Relaxed crystal structures

ScNiSb (F-43m), relaxed in r2SCAN:
{"group": "F-43m", "cell": {"a": 6.077}, "sites": [["Sc", "4a", 0, 0, 0], ["Sb", "4b", 0.5, 0.5, 0.5], ["Ni", "4c", 0.25, 0.25, 0.25]]}

ScCuGe (P-62m), relaxed in r2SCAN:
{"group": "P-62m", "cell": {"a": 6.498, "c": 3.962}, "sites": [["Sc", "3g", 0.5721, 0, 0.5], ["Cu", "3f", 0.2427, 0, 0], ["Ge", "2c", "1/3", "2/3", 0], ["Ge", "1b", 0, 0, 0.5]]}

ScRh2Al (Fm-3m), relaxed in r2SCAN:
{"group": "Fm-3m", "cell": {"a": 6.184}, "sites": [["Sc", "4a", 0, 0, 0], ["Al", "4b", 0.5, 0.5, 0.5], ["Rh", "8c", 0.25, 0.25, 0.25]]}

Sc3Rh5B2 (P4/mbm), relaxed in r2SCAN:
{"group": "P4/mbm", "cell": {"a": 9.443, "c": 3.094}, "sites": [["Sc", "2a", 0, 0, 0], ["Sc", "4g", 0.3256, 0.8256, 0], ["Rh", "2c", 0, 0.5, 0.5], ["Rh", "8j", 0.223, 0.0715, 0.5], ["B", "4g", 0.1231, 0.6231, 0]]}

ScW2Rh (P4mm), relaxed in r2SCAN:
{"group": "P4mm", "cell": {"a": 3.194, "c": 6.434}, "sites": [["Sc", "1a", 0, 0, 0], ["Rh", "1b", 0.5, 0.5, 0.2479], ["W", "1a", 0, 0, 0.5052], ["W", "1b", 0.5, 0.5, 0.7195]]}

ScW2Rh (P4mm), no spin, relaxed in r2SCAN:
{"group": "P4mm", "cell": {"a": 3.181, "c": 19.281}, "sites": [["Sc", "1a", 0, 0, 0], ["Rh", "1b", 0.5, 0.5, 0.0857], ["Sc", "1a", 0, 0, 0.1672], ["Rh", "1b", 0.5, 0.5, 0.2524], ["Sc", "1a", 0, 0, 0.3346], ["Rh", "1b", 0.5, 0.5, 0.4206], ["W", "1a", 0, 0, 0.5039], ["W", "1b", 0.5, 0.5, 0.5814], ["W", "1a", 0, 0, 0.665], ["W", "1b", 0.5, 0.5, 0.7449], ["W", "1a", 0, 0, 0.8293], ["W", "1b", 0.5, 0.5, 0.906]]}

Sc2TiRh4Be (P4/mmm), no spin, relaxed in r2SCAN:
{"group": "P4/mmm", "cell": {"a": 4.349, "c": 6.195}, "sites": [["Be", "1a", 0, 0, 0], ["Ti", "1d", 0.5, 0.5, 0.5], ["Sc", "1c", 0.5, 0.5, 0], ["Sc", "1b", 0, 0, 0.5], ["Rh", "4i", 0, 0.5, 0.2477]]}

ScFeRhGe (F-43m), relaxed in r2SCAN:
{"group": "F-43m", "cell": {"a": 6.148}, "sites": [["Sc", "4a", 0, 0, 0], ["Ge", "4b", 0.5, 0.5, 0.5], ["Rh", "4c", 0.25, 0.25, 0.25], ["Fe", "4d", 0.75, 0.75, 0.75]]}

ScFeRhGe (F-43m), no spin, relaxed in r2SCAN:
{"group": "F-43m", "cell": {"a": 6.045}, "sites": [["Sc", "4a", 0, 0, 0], ["Ge", "4b", 0.5, 0.5, 0.5], ["Rh", "4c", 0.25, 0.25, 0.25], ["Fe", "4d", 0.75, 0.75, 0.75]]}

ScNiAs (P-62m), relaxed in r2SCAN:
{"group": "P-62m", "cell": {"a": 6.445, "c": 3.797}, "sites": [["Sc", "3g", 0.5868, 0, 0.5], ["Ni", "3f", 0.2529, 0, 0], ["As", "2c", "1/3", "2/3", 0], ["As", "1b", 0, 0, 0.5]]}
